Relaxed crystal structures

AuScW2O8 (C2/c), relaxed in r2SCAN:
{"group": "C2/c", "cell": {"a": 10.391, "b": 11.545, "c": 5.05, "beta": 86.37}, "sites": [["Au", "4e", 0, 0.0655, 0.25], ["Sc", "4e", 0, 0.6849, 0.25], ["W", "8f", 0.2746, 0.0922, 0.7643], ["O", "8f", 0.1543, 0.1897, 0.671], ["O", "8f", 0.1071, 0.3221, 0.0906], ["O", "8f", 0.1266, 0.437, 0.5597], ["O", "8f", 0.1855, 0.0505, 0.1005]]}

AgScW2O8 (C2/c), relaxed in r2SCAN:
{"group": "C2/c", "cell": {"a": 9.886, "b": 11.854, "c": 5.044, "beta": 90.27}, "sites": [["Ag", "4e", 0, 0.1501, 0.25], ["Sc", "4e", 0, 0.6674, 0.25], ["W", "8f", 0.2538, 0.0888, 0.7406], ["O", "8f", 0.135, 0.1932, 0.6382], ["O", "8f", 0.1197, 0.3281, 0.094], ["O", "8f", 0.1381, 0.4387, 0.5721], ["O", "8f", 0.1573, 0.0398, 0.0389]]}

Ba6MgNi2W3O18 (I4/mmm), relaxed in r2SCAN:
{"group": "I4/mmm", "cell": {"a": 5.717, "c": 24.248}, "sites": [["Ba", "4d", 0, 0.5, 0.25], ["Ba", "8g", 0, 0.5, 0.0839], ["Mg", "2a", 0, 0, 0], ["Ni", "4e", 0, 0, 0.3332], ["W", "2b", 0, 0, 0.5], ["W", "4e", 0, 0, 0.167], ["O", "4e", 0, 0, 0.0876], ["O", "4e", 0, 0, 0.2467], ["O", "4e", 0, 0, 0.4203], ["O", "8h", 0.2614, 0.2614, 0], ["O", "16m", 0.2612, 0.2612, 0.3331]]}

Ba6MgPd2W3O18 (I4/mmm), relaxed in r2SCAN:
{"group": "I4/mmm", "cell": {"a": 5.582, "c": 26.994}, "sites": [["Ba", "4d", 0, 0.5, 0.25], ["Ba", "8g", 0, 0.5, 0.0799], ["Mg", "2a", 0, 0, 0], ["Pd", "4e", 0, 0, 0.3355], ["W", "2b", 0, 0, 0.5], ["W", "4e", 0, 0, 0.1632], ["O", "4e", 0, 0, 0.0903], ["O", "4e", 0, 0, 0.2336], ["O", "4e", 0, 0, 0.43], ["O", "8h", 0.2553, 0.2553, 0], ["O", "16m", 0.2569, 0.2569, 0.3362]]}

Ba6PbCo2W3O18 (P-3m1), relaxed in r2SCAN:
{"group": "P-3m1", "cell": {"a": 5.795, "c": 14.85}, "sites": [["Ba", "2c", 0, 0, 0.2648], ["Ba", "2d", "1/3", "2/3", 0.1148], ["Ba", "2d", "1/3", "2/3", 0.578], ["Pb", "1a", 0, 0, 0], ["Co", "2d", "1/3", "2/3", 0.3441], ["W", "1b", 0, 0, 0.5], ["W", "2d", "1/3", "2/3", 0.8145], ["O", "6i", 0.1578, 0.8422, 0.4253], ["O", "6i", 0.178, 0.822, 0.887], ["O", "6i", 0.4929, 0.5071, 0.7388]]}

Ba6CaNi2W3O18 (P-3m1), relaxed in r2SCAN:
{"group": "P-3m1", "cell": {"a": 5.777, "c": 14.218}, "sites": [["Ba", "2c", 0, 0, 0.2563], ["Ba", "2d", "1/3", "2/3", 0.09], ["Ba", "2d", "1/3", "2/3", 0.58], ["Ca", "1a", 0, 0, 0], ["Ni", "2d", "1/3", "2/3", 0.336], ["W", "1b", 0, 0, 0.5], ["W", "2d", "1/3", "2/3", 0.8249], ["O", "6i", 0.1582, 0.8418, 0.4219], ["O", "6i", 0.1793, 0.8207, 0.9041], ["O", "6i", 0.4933, 0.5067, 0.7477]]}

Ba6SrNi2W3O18 (P-3m1), relaxed in r2SCAN:
{"group": "P-3m1", "cell": {"a": 5.788, "c": 14.619}, "sites": [["Ba", "2c", 0, 0, 0.2629], ["Ba", "2d", "1/3", "2/3", 0.1094], ["Ba", "2d", "1/3", "2/3", 0.5785], ["Sr", "1a", 0, 0, 0], ["Ni", "2d", "1/3", "2/3", 0.3418], ["W", "1b", 0, 0, 0.5], ["W", "2d", "1/3", "2/3", 0.8175], ["O", "6i", 0.1581, 0.8419, 0.4241], ["O", "6i", 0.1793, 0.8207, 0.8923], ["O", "6i", 0.4937, 0.5063, 0.741]]}

Cu7CoW8O32 (P1), relaxed in r2SCAN:
{"group": "P1", "cell": {"a": 9.384, "b": 5.832, "c": 9.763, "alpha": 91.73, "beta": 92.45, "gamma": 83.26}, "sites": [["Co", "1a", 0.2506, 0.6571, 0.1226], ["Cu", "1a", 0.7467, 0.6555, 0.1232], ["Cu", "1a", 0.246, 0.6555, 0.6234], ["Cu", "1a", 0.7469, 0.6553, 0.625], ["Cu", "1a", 0.2527, 0.344, 0.3761], ["Cu", "1a", 0.753, 0.3438, 0.3761], ["Cu", "1a", 0.2519, 0.34, 0.8752], ["Cu", "1a", 0.7536, 0.3432, 0.8761], ["W", "1a", 0.0134, 0.1807, 0.1265], ["W", "1a", 0.5088, 0.1675, 0.1295], ["W", "1a", 0.0101, 0.1751, 0.626], ["W", "1a", 0.5084, 0.1693, 0.6288], ["W", "1a", 0.4912, 0.8228, 0.3764], ["W", "1a", 0.9914, 0.8317, 0.372], ["W", "1a", 0.488, 0.8201, 0.8751], ["W", "1a", 0.9895, 0.8283, 0.8724], ["O", "1a", 0.1315, 0.3703, 0.2068], ["O", "1a", 0.6251, 0.3498, 0.2134], ["O", "1a", 0.1267, 0.3545, 0.7126], ["O", "1a", 0.6249, 0.348, 0.7162], ["O", "1a", 0.3766, 0.6407, 0.2908], ["O", "1a", 0.8752, 0.654, 0.2834], ["O", "1a", 0.3729, 0.6416, 0.7856], ["O", "1a", 0.8725, 0.6485, 0.7865], ["O", "1a", 0.1095, 0.8919, 0.2143], ["O", "1a", 0.6069, 0.8761, 0.2163], ["O", "1a", 0.1069, 0.8826, 0.7128], ["O", "1a", 0.6058, 0.8757, 0.7163], ["O", "1a", 0.3912, 0.115, 0.287], ["O", "1a", 0.8951, 0.1282, 0.285], ["O", "1a", 0.3908, 0.1123, 0.7877], ["O", "1a", 0.8925, 0.1214, 0.7846], ["O", "1a", 0.368, 0.3688, 0.0458], ["O", "1a", 0.8689, 0.383, 0.0469], ["O", "1a", 0.3666, 0.3768, 0.5494], ["O", "1a", 0.8683, 0.383, 0.5474], ["O", "1a", 0.1325, 0.6219, 0.4506], ["O", "1a", 0.6337, 0.6161, 0.4543], ["O", "1a", 0.1322, 0.6205, 0.9468], ["O", "1a", 0.6306, 0.612, 0.9531], ["O", "1a", 0.3857, 0.8894, 0.0304], ["O", "1a", 0.8935, 0.9122, 0.0271], ["O", "1a", 0.3907, 0.9042, 0.5291], ["O", "1a", 0.8917, 0.9117, 0.5249], ["O", "1a", 0.1098, 0.0957, 0.4721], ["O", "1a", 0.6081, 0.0899, 0.4754], ["O", "1a", 0.1094, 0.0969, 0.9719], ["O", "1a", 0.6051, 0.0786, 0.9753]]}

Ba6CdNi2W3O18 (P-3m1), relaxed in r2SCAN:
{"group": "P-3m1", "cell": {"a": 5.768, "c": 14.187}, "sites": [["Ba", "2c", 0, 0, 0.255], ["Ba", "2d", "1/3", "2/3", 0.0872], ["Ba", "2d", "1/3", "2/3", 0.5802], ["Cd", "1a", 0, 0, 0], ["Ni", "2d", "1/3", "2/3", 0.3359], ["W", "1b", 0, 0, 0.5], ["W", "2d", "1/3", "2/3", 0.8253], ["O", "6i", 0.1584, 0.8416, 0.4217], ["O", "6i", 0.1789, 0.8211, 0.9048], ["O", "6i", 0.4931, 0.5069, 0.7482]]}

Ba6CaNi2W3O18 (P-3m1), relaxed in r2SCAN+U:
{"group": "P-3m1", "cell": {"a": 5.786, "c": 14.235}, "sites": [["Ba", "2c", 0, 0, 0.256], ["Ba", "2d", "1/3", "2/3", 0.0896], ["Ba", "2d", "1/3", "2/3", 0.5803], ["Ca", "1a", 0, 0, 0], ["Ni", "2d", "1/3", "2/3", 0.336], ["W", "1b", 0, 0, 0.5], ["W", "2d", "1/3", "2/3", 0.8254], ["O", "6i", 0.1579, 0.8421, 0.422], ["O", "6i", 0.1794, 0.8206, 0.9044], ["O", "6i", 0.4929, 0.5071, 0.7483]]}

Ba6CaNi2W3O18 (I4/m), relaxed in r2SCAN:
{"group": "I4/m", "cell": {"a": 5.79, "c": 24.545}, "sites": [["Ba", "4d", 0, 0.5, 0.25], ["Ba", "8g", 0, 0.5, 0.0869], ["Ca", "2a", 0, 0, 0], ["Ni", "4e", 0, 0, 0.3325], ["W", "2b", 0, 0, 0.5], ["W", "4e", 0, 0, 0.1698], ["O", "4e", 0, 0, 0.0924], ["O", "4e", 0, 0, 0.2483], ["O", "4e", 0, 0, 0.4199], ["O", "8h", 0.3041, 0.2364, 0], ["O", "16i", 0.2647, 0.2611, 0.3312]]}

Ba6CaNi2W3O18 (P-3m1), relaxed in r2SCAN:
{"group": "P-3m1", "cell": {"a": 5.833, "c": 14.374}, "sites": [["Ca", "1a", 0, 0, 0], ["W", "2d", "2/3", "1/3", 0.1682], ["Ni", "2d", "2/3", "1/3", 0.3534], ["W", "1b", 0, 0, 0.5], ["Ba", "2d", "1/3", "2/3", 0.1014], ["Ba", "2c", 0, 0, 0.2575], ["Ba", "2d", "1/3", "2/3", 0.4044], ["O", "6i", 0.8221, 0.1779, 0.0949], ["O", "6i", 0.5139, 0.4861, 0.2517], ["O", "6i", 0.8431, 0.1569, 0.4234]]}
